Relaxed structures from a DFT study of O on Te's site at the perfect screw dislocation in CdTe (F-43m)

They can include metastable forms and reference structures, such as a clean host or a free molecule. Learned potentials proposed many of the starting structures, and made any amorphous part.

Carriers that the clean core traps (288 Cd and 288 Te atoms, charge +2), relaxed in r2SCAN:
576
Lattice="24.4714 -22.6404 2.3182 23.7863 22.6404 -2.3204 0 0 18.5481" pbc="T T T"
Cd 33.032 11.838 -0.914
Cd 30.348 8.06 -0.8
Cd 16.934 11.736 -0.845
Te 16.931 14.571 -0.787
Te 27.674 7.101 -0.666
Cd 22.297 7.979 -0.658
Te 22.301 10.817 -0.67
Te 30.351 10.897 -0.737
Cd 24.972 11.784 -0.636
Te 24.961 14.621 -0.489
Cd 19.597 15.516 -0.545
Cd 27.631 15.589 -0.537
Te 19.541 18.342 -0.232
Te 27.572 18.42 -0.249
Cd 22.198 19.321 -0.172
Te 2.275 -0.471 0.223
Cd 45.145 0.423 0.321
Cd 4.932 0.51 0.278
Cd 30.581 -3.24 0.35
Cd 14.45 -3.31 0.487
Te 42.487 -0.566 0.454
Te 10.296 -0.442 0.51
Te 36.063 -4.13 0.583
Te 4.896 3.337 0.551
Cd 39.758 4.186 0.782
Cd 7.56 4.291 0.754
Te 7.563 7.126 0.81
Cd 36.054 -6.964 0.92
Cd 37.059 0.408 0.912
Te 37.077 3.243 1.025
Te 39.734 7.027 0.975
Cd 10.247 8.028 1.083
Cd 12.913 11.82 1.135
Cd 34.38 8.028 1.234
Te 12.941 3.246 1.294
Te 15.602 7.025 1.343
Cd 11.914 -6.971 1.4
Cd 12.915 0.409 1.407
Te 34.368 10.869 1.381
Cd 15.621 4.184 1.536
Te 31.695 7.121 1.506
Cd 18.28 7.959 1.546
Te 18.28 10.796 1.484
Te 9.243 -7.959 1.598
Cd 31.695 4.288 1.566
Cd 20.953 11.746 1.646
Cd 28.997 11.824 1.596
Te 11.93 -4.133 1.722
Te 20.988 3.253 1.736
Te 23.651 7.057 1.666
Cd 26.322 8.025 1.655
Te 26.324 10.862 1.676
Cd 38.588 -3.318 1.832
Te 34.436 -0.445 1.809
Te 29.03 3.332 1.765
Cd 23.657 4.223 1.801
Te 20.944 14.581 1.77
Te 28.989 14.662 1.764
Cd 23.61 15.55 1.84
Te 18.354 -0.561 1.865
Cd 6.449 -3.238 1.968
Cd 21.014 0.421 1.995
Cd 29.068 0.506 2.039
Te 26.41 -0.471 2.094
Te 23.55 18.379 2.129
Cd 26.212 19.357 2.094
Te 23.893 -4.258 2.502
Cd 18.523 -3.348 2.533
Cd 26.556 -3.284 2.538
Te 46.517 -0.51 2.612
Te 6.279 -0.447 2.58
Cd 0.92 0.47 2.562
Te 31.948 -4.19 2.703
Cd 24 -18.414 2.835
Cd 23.952 -7.088 2.792
Te 15.87 -4.297 2.812
Cd 34.597 -3.187 2.778
Cd 41.087 0.362 2.817
Cd 8.924 0.532 2.832
Te 21.332 -19.385 2.902
Te 21.286 -8.053 2.865
Te 29.335 -7.975 2.865
Te 23.994 -15.577 2.97
Cd 26.664 -14.612 2.979
Te 26.668 -11.773 2.957
Cd 21.295 -10.891 2.99
Cd 29.34 -10.814 3.037
Cd 32.014 -7.032 3.008
Cd 18.625 -14.678 3.092
Cd 15.918 -7.12 3.113
Te 38.444 -0.662 3.104
Te 41.09 3.209 3.075
Te 8.916 3.356 3.083
Te 18.624 -11.839 3.154
Te 34.712 -11.77 3.252
Te 37.384 -7.979 3.278
Cd 38.396 8 3.317
Cd 35.728 4.216 3.378
Te 11.588 7.059 3.426
Cd 13.255 -10.82 3.501
Te 35.72 7.058 3.528
Te 14.252 10.84 3.48
Cd 11.589 4.216 3.579
Cd 14.263 7.999 3.638
Te 13.25 -7.978 3.675
Cd 33.032 11.838 3.723
Cd 40.054 -7.123 3.841
Cd 30.348 8.06 3.836
Cd 16.934 11.737 3.792
Te 16.931 14.572 3.85
Cd 7.88 -7.032 3.943
Te 14.307 -0.656 3.852
Te 16.956 3.208 3.881
Te 33.053 3.35 3.871
Te 19.625 7.015 3.877
Te 30.351 10.897 3.9
Cd 19.625 4.176 4.036
Te 27.675 7.101 3.971
Cd 22.297 7.979 3.979
Te 22.301 10.817 3.966
Cd 24.972 11.784 4.001
Te 40.008 -4.301 4.141
Cd 16.95 0.36 4.138
Cd 33.065 0.528 4.125
Te 25.013 3.296 4.13
Cd 27.68 4.266 4.081
Te 24.961 14.621 4.148
Cd 19.598 15.516 4.092
Cd 27.631 15.589 4.1
Te 7.813 -4.19 4.249
Cd 10.457 -3.183 4.172
Te 22.389 -0.509 4.342
Cd 42.663 -3.347 4.419
Te 30.417 -0.45 4.374
Cd 25.051 0.467 4.392
Te 19.54 18.342 4.406
Te 27.572 18.421 4.388
Cd 22.198 19.321 4.466
Cd 22.538 -3.32 4.803
Te 19.88 -4.294 4.865
Te 27.919 -4.218 4.88
Te 2.275 -0.471 4.86
Cd 4.932 0.51 4.915
Cd 30.583 -3.24 4.986
Cd 45.146 0.424 4.958
Te 25.354 -19.341 5.143
Te 25.306 -8.014 5.121
Cd 14.45 -3.31 5.124
Te 42.486 -0.564 5.089
Te 10.296 -0.442 5.147
Cd 19.972 -18.46 5.238
Cd 28.019 -18.37 5.191
Cd 19.936 -7.121 5.181
Cd 27.975 -7.051 5.166
Te 36.065 -4.133 5.226
Te 4.896 3.337 5.188
Te 28.016 -15.534 5.3
Cd 22.64 -14.657 5.294
Te 22.645 -11.816 5.306
Cd 25.314 -10.853 5.27
Te 19.97 -15.62 5.398
Cd 30.687 -14.578 5.435
Te 30.695 -11.738 5.369
Te 17.271 -8.064 5.423
Te 33.376 -7.957 5.353
Cd 39.759 4.187 5.42
Cd 7.56 4.291 5.391
Te 7.563 7.126 5.447
Cd 17.275 -10.901 5.483
Cd 33.376 -10.801 5.548
Cd 37.062 0.412 5.546
Cd 36.048 -6.969 5.553
Te 39.735 7.028 5.612
Te 37.077 3.246 5.663
Cd 10.247 8.028 5.721
Te 14.595 -11.799 5.792
Cd 12.913 11.82 5.772
Te 12.941 3.246 5.931
Cd 34.38 8.028 5.871
Cd 11.914 -6.971 6.037
Cd 12.915 0.409 6.044
Te 15.602 7.025 5.979
Te 34.368 10.87 6.018
Te 31.695 7.122 6.142
Te 18.281 10.796 6.12
Te 9.243 -7.959 6.235
Cd 15.621 4.184 6.173
Cd 31.697 4.288 6.199
Cd 18.28 7.959 6.182
Cd 28.997 11.824 6.233
Te 23.651 7.058 6.303
Cd 26.322 8.025 6.292
Te 26.324 10.862 6.313
Cd 20.953 11.746 6.283
Te 11.93 -4.133 6.359
Te 34.439 -0.443 6.447
Te 20.988 3.253 6.373
Te 29.03 3.333 6.402
Cd 23.657 4.223 6.438
Te 20.945 14.582 6.407
Te 28.989 14.662 6.401
Cd 38.59 -3.313 6.465
Te 18.354 -0.561 6.503
Cd 23.61 15.55 6.477
Cd 6.449 -3.238 6.605
Cd 21.014 0.421 6.632
Te 26.41 -0.472 6.73
Cd 29.068 0.507 6.676
Cd 26.212 19.357 6.731
Te 23.55 18.379 6.766
Te 23.893 -4.258 7.139
Cd 18.523 -3.348 7.169
Cd 26.556 -3.285 7.174
Te 46.517 -0.51 7.249
Te 6.279 -0.447 7.217
Cd 0.92 0.47 7.199
Te 31.951 -4.189 7.339
Cd 23.952 -7.088 7.429
Te 15.87 -4.297 7.449
Cd 34.6 -3.184 7.418
Te 21.333 -19.384 7.539
Cd 24 -18.414 7.472
Te 21.287 -8.052 7.502
Te 29.335 -7.974 7.503
Cd 41.088 0.362 7.454
Cd 8.924 0.532 7.469
Te 23.994 -15.577 7.607
Cd 26.664 -14.612 7.616
Te 26.668 -11.772 7.594
Cd 21.295 -10.89 7.627
Cd 32.013 -7.03 7.646
Cd 18.625 -14.677 7.73
Cd 29.34 -10.813 7.674
Cd 15.918 -7.12 7.75
Te 38.444 -0.661 7.739
Te 41.09 3.209 7.712
Te 8.916 3.356 7.72
Te 18.624 -11.838 7.791
Te 34.711 -11.77 7.889
Te 37.383 -7.979 7.912
Cd 35.728 4.218 8.015
Cd 38.396 8.001 7.954
Cd 13.255 -10.82 8.138
Te 11.588 7.059 8.063
Te 14.252 10.84 8.117
Cd 11.589 4.216 8.216
Te 35.72 7.059 8.165
Te 13.251 -7.977 8.312
Cd 14.263 7.998 8.275
Cd 16.934 11.736 8.429
Cd 33.032 11.838 8.359
Cd 40.053 -7.123 8.479
Te 14.307 -0.656 8.489
Te 16.956 3.208 8.518
Te 33.053 3.352 8.507
Te 19.625 7.015 8.514
Cd 30.348 8.06 8.473
Te 30.351 10.897 8.537
Te 16.931 14.571 8.487
Cd 7.881 -7.031 8.58
Te 27.674 7.101 8.608
Cd 22.297 7.979 8.616
Te 22.301 10.818 8.604
Cd 24.972 11.784 8.638
Cd 19.625 4.176 8.673
Cd 27.68 4.267 8.718
Cd 19.598 15.515 8.729
Cd 27.631 15.589 8.737
Te 40.007 -4.301 8.777
Cd 10.457 -3.183 8.809
Cd 16.95 0.36 8.775
Cd 33.065 0.53 8.76
Te 25.013 3.296 8.767
Te 24.961 14.621 8.785
Te 7.813 -4.19 8.886
Te 22.389 -0.509 8.978
Te 30.418 -0.449 9.011
Cd 25.051 0.467 9.029
Te 19.541 18.341 9.043
Te 27.572 18.421 9.025
Cd 42.661 -3.349 9.057
Cd 22.198 19.321 9.103
Cd 22.537 -3.32 9.44
Te 19.879 -4.294 9.502
Te 27.92 -4.218 9.516
Te 2.275 -0.471 9.497
Cd 30.585 -3.24 9.622
Cd 45.146 0.423 9.595
Cd 4.932 0.51 9.552
Te 42.487 -0.564 9.727
Te 25.354 -19.341 9.78
Cd 28.019 -18.37 9.828
Te 25.306 -8.014 9.758
Cd 19.936 -7.121 9.818
Cd 27.975 -7.05 9.804
Cd 14.45 -3.31 9.761
Te 10.296 -0.442 9.784
Te 4.896 3.337 9.825
Cd 19.972 -18.46 9.875
Te 28.016 -15.534 9.937
Cd 22.64 -14.657 9.931
Te 22.645 -11.816 9.943
Cd 25.315 -10.853 9.907
Te 36.067 -4.133 9.864
Te 19.97 -15.62 10.035
Te 30.695 -11.738 10.005
Te 33.377 -7.957 9.989
Cd 7.56 4.291 10.028
Cd 30.687 -14.577 10.072
Cd 17.275 -10.901 10.12
Te 17.271 -8.063 10.06
Cd 39.759 4.187 10.056
Te 7.563 7.126 10.083
Cd 33.376 -10.801 10.185
Cd 36.049 -6.97 10.189
Cd 37.061 0.412 10.183
Te 39.735 7.028 10.249
Te 37.077 3.246 10.299
Te 14.595 -11.798 10.429
Cd 10.246 8.028 10.357
Cd 12.913 11.818 10.409
Cd 34.38 8.029 10.508
Te 12.941 3.246 10.568
Te 15.602 7.025 10.617
Cd 11.914 -6.971 10.674
Cd 12.915 0.409 10.681
Te 34.368 10.87 10.655
Cd 15.621 4.184 10.81
Cd 31.696 4.289 10.835
Te 31.695 7.122 10.779
Cd 18.28 7.958 10.82
Te 18.281 10.795 10.757
Te 9.243 -7.959 10.872
Te 23.651 7.058 10.94
Cd 26.322 8.025 10.929
Cd 20.953 11.746 10.92
Cd 28.997 11.824 10.87
Te 11.93 -4.133 10.996
Te 20.988 3.253 11.01
Te 29.03 3.332 11.039
Te 26.324 10.862 10.95
Te 20.945 14.581 11.044
Te 28.989 14.662 11.038
Cd 38.594 -3.313 11.102
Te 18.354 -0.561 11.139
Te 34.438 -0.44 11.083
Cd 23.657 4.223 11.075
Cd 23.61 15.55 11.114
Cd 6.449 -3.238 11.242
Cd 21.014 0.421 11.269
Cd 29.069 0.507 11.312
Te 26.41 -0.471 11.368
Te 23.55 18.379 11.403
Cd 26.212 19.357 11.368
Te 23.893 -4.258 11.776
Cd 18.523 -3.348 11.807
Cd 26.556 -3.285 11.81
Cd 0.92 0.47 11.836
Te 46.516 -0.51 11.886
Te 6.279 -0.447 11.854
Te 31.95 -4.189 11.977
Cd 24 -18.414 12.109
Te 21.287 -8.052 12.139
Te 29.336 -7.974 12.14
Cd 23.953 -7.088 12.066
Te 15.87 -4.296 12.086
Cd 34.595 -3.18 12.051
Cd 41.089 0.362 12.091
Cd 8.924 0.532 12.106
Te 21.333 -19.385 12.176
Te 23.994 -15.577 12.244
Te 26.669 -11.772 12.231
Cd 26.664 -14.612 12.254
Cd 21.296 -10.89 12.264
Cd 29.34 -10.814 12.311
Cd 32.014 -7.031 12.283
Te 41.091 3.209 12.348
Cd 18.625 -14.677 12.367
Te 18.624 -11.838 12.428
Cd 15.918 -7.12 12.387
Te 38.445 -0.661 12.376
Te 8.916 3.356 12.357
Te 34.711 -11.769 12.526
Te 37.384 -7.98 12.549
Cd 38.396 8.001 12.591
Cd 35.726 4.218 12.651
Te 11.588 7.059 12.7
Cd 13.255 -10.82 12.775
Te 35.72 7.059 12.802
Te 14.252 10.839 12.755
Te 13.251 -7.977 12.949
Cd 11.589 4.216 12.853
Cd 14.263 7.998 12.912
Cd 33.032 11.838 12.997
Cd 40.053 -7.123 13.115
Te 14.307 -0.656 13.127
Te 33.051 3.353 13.144
Cd 30.347 8.06 13.11
Cd 16.934 11.736 13.066
Te 16.931 14.571 13.124
Cd 7.881 -7.031 13.217
Te 16.956 3.208 13.155
Te 19.625 7.015 13.151
Te 27.674 7.101 13.245
Te 22.301 10.817 13.241
Te 30.351 10.897 13.174
Cd 19.625 4.176 13.31
Cd 22.297 7.979 13.253
Cd 24.972 11.784 13.275
Te 40.009 -4.301 13.414
Cd 10.457 -3.183 13.446
Cd 16.95 0.36 13.412
Cd 33.067 0.531 13.401
Te 25.013 3.296 13.404
Cd 27.68 4.267 13.355
Te 24.961 14.621 13.422
Cd 19.597 15.515 13.365
Cd 27.631 15.589 13.375
Te 7.813 -4.19 13.523
Te 22.389 -0.509 13.615
Te 30.418 -0.448 13.648
Cd 42.664 -3.348 13.695
Cd 25.05 0.468 13.665
Te 19.542 18.341 13.681
Te 27.572 18.42 13.662
Cd 22.2 19.321 13.74
Te 19.88 -4.294 14.139
Cd 22.538 -3.32 14.077
Te 2.275 -0.471 14.134
Te 27.92 -4.218 14.152
Cd 45.146 0.423 14.232
Cd 4.932 0.51 14.189
Cd 30.584 -3.239 14.26
Te 25.353 -19.341 14.417
Te 25.307 -8.014 14.395
Cd 27.976 -7.05 14.441
Cd 14.45 -3.31 14.398
Te 42.487 -0.564 14.364
Te 10.296 -0.442 14.421
Cd 19.972 -18.46 14.512
Cd 28.019 -18.37 14.465
Cd 25.315 -10.852 14.544
Cd 19.936 -7.121 14.455
Te 36.067 -4.133 14.495
Te 4.895 3.337 14.462
Te 28.016 -15.534 14.574
Cd 22.64 -14.657 14.568
Te 22.646 -11.816 14.58
Te 30.695 -11.738 14.642
Te 33.378 -7.956 14.627
Te 19.97 -15.62 14.672
Cd 30.688 -14.577 14.709
Te 17.271 -8.063 14.697
Cd 39.761 4.186 14.694
Cd 7.56 4.291 14.665
Te 7.563 7.126 14.721
Cd 17.275 -10.901 14.757
Cd 33.376 -10.799 14.822
Cd 36.052 -6.971 14.826
Cd 37.063 0.413 14.823
Te 37.077 3.247 14.936
Te 39.735 7.027 14.886
Cd 10.246 8.028 14.994
Cd 12.912 11.822 15.046
Te 14.595 -11.798 15.066
Cd 34.38 8.028 15.146
Te 12.941 3.246 15.205
Cd 11.914 -6.97 15.311
Cd 12.915 0.409 15.318
Te 15.602 7.025 15.254
Te 34.368 10.87 15.292
Cd 15.621 4.183 15.447
Te 31.695 7.122 15.417
Te 18.281 10.796 15.395
Te 9.243 -7.959 15.509
Cd 31.696 4.289 15.474
Cd 18.28 7.958 15.457
Cd 28.997 11.824 15.507
Te 11.93 -4.132 15.633
Te 20.988 3.253 15.647
Te 23.651 7.058 15.577
Cd 26.322 8.025 15.566
Te 26.324 10.862 15.587
Cd 20.953 11.746 15.557
Cd 38.592 -3.313 15.737
Te 34.439 -0.438 15.723
Te 29.03 3.333 15.676
Cd 23.657 4.223 15.712
Te 20.944 14.581 15.681
Te 28.989 14.662 15.675
Te 18.354 -0.561 15.776
Cd 23.61 15.55 15.751
Cd 6.449 -3.238 15.879
Cd 21.014 0.421 15.906
Cd 29.066 0.508 15.948
Te 26.409 -0.472 16.004
Te 23.551 18.379 16.041
Cd 26.212 19.357 16.005
Te 23.893 -4.258 16.413
Cd 18.523 -3.348 16.443
Cd 26.557 -3.285 16.446
Te 46.516 -0.509 16.523
Te 6.279 -0.447 16.491
Cd 0.92 0.47 16.473
Te 31.946 -4.192 16.615
Cd 24 -18.414 16.746
Cd 23.952 -7.088 16.703
Te 15.87 -4.297 16.723
Cd 34.589 -3.182 16.677
Cd 41.089 0.361 16.729
Cd 8.924 0.532 16.743
Te 21.332 -19.385 16.813
Te 21.287 -8.052 16.776
Te 29.336 -7.976 16.777
Te 23.994 -15.577 16.881
Cd 26.664 -14.612 16.89
Te 26.668 -11.773 16.868
Cd 21.295 -10.89 16.901
Cd 29.341 -10.816 16.948
Cd 32.014 -7.034 16.922
Cd 18.625 -14.677 17.004
Cd 15.918 -7.12 17.024
Te 38.444 -0.663 17.014
Te 41.09 3.208 16.986
Te 8.916 3.356 16.994
Te 18.624 -11.838 17.065
Te 34.711 -11.769 17.162
Te 37.383 -7.978 17.188
Cd 38.396 8 17.228
Cd 35.727 4.216 17.289
Te 11.587 7.059 17.337
Cd 13.255 -10.82 17.412
Te 35.72 7.057 17.439
Te 14.251 10.84 17.391
Cd 11.589 4.216 17.49
Cd 14.263 7.999 17.549
Te 13.251 -7.977 17.586
Cd 40.054 -7.122 17.752
Te 14.307 -0.657 17.764
Te 16.956 3.208 17.792
Te 33.051 3.353 17.783
Te 19.625 7.015 17.788
Cd 7.88 -7.031 17.854
Cd 19.625 4.176 17.948
Cd 16.95 0.36 18.049
Cd 33.062 0.533 18.038
Te 25.013 3.296 18.041
Cd 27.68 4.267 17.992
Te 40.005 -4.301 18.052
Cd 10.457 -3.183 18.083
Te 7.813 -4.19 18.16
Cd 42.66 -3.35 18.33
Te 22.389 -0.509 18.253
Te 30.415 -0.45 18.284
Cd 25.051 0.467 18.303
Cd 22.538 -3.32 18.714
Te 19.88 -4.294 18.776
Te 27.917 -4.218 18.791
Te 25.306 -8.014 19.032
Te 25.354 -19.341 19.054
Cd 19.971 -18.46 19.149
Cd 28.019 -18.37 19.102
Cd 19.936 -7.121 19.092
Cd 27.975 -7.051 19.078
Te 28.016 -15.534 19.211
Cd 22.64 -14.657 19.205
Te 22.645 -11.817 19.217
Cd 25.314 -10.853 19.181
Te 19.97 -15.62 19.309
Cd 30.687 -14.578 19.346
Te 30.696 -11.738 19.28
Te 17.271 -8.063 19.334
Te 33.381 -7.956 19.265
Cd 17.275 -10.901 19.394
Cd 33.376 -10.8 19.459
Te 14.595 -11.799 19.703
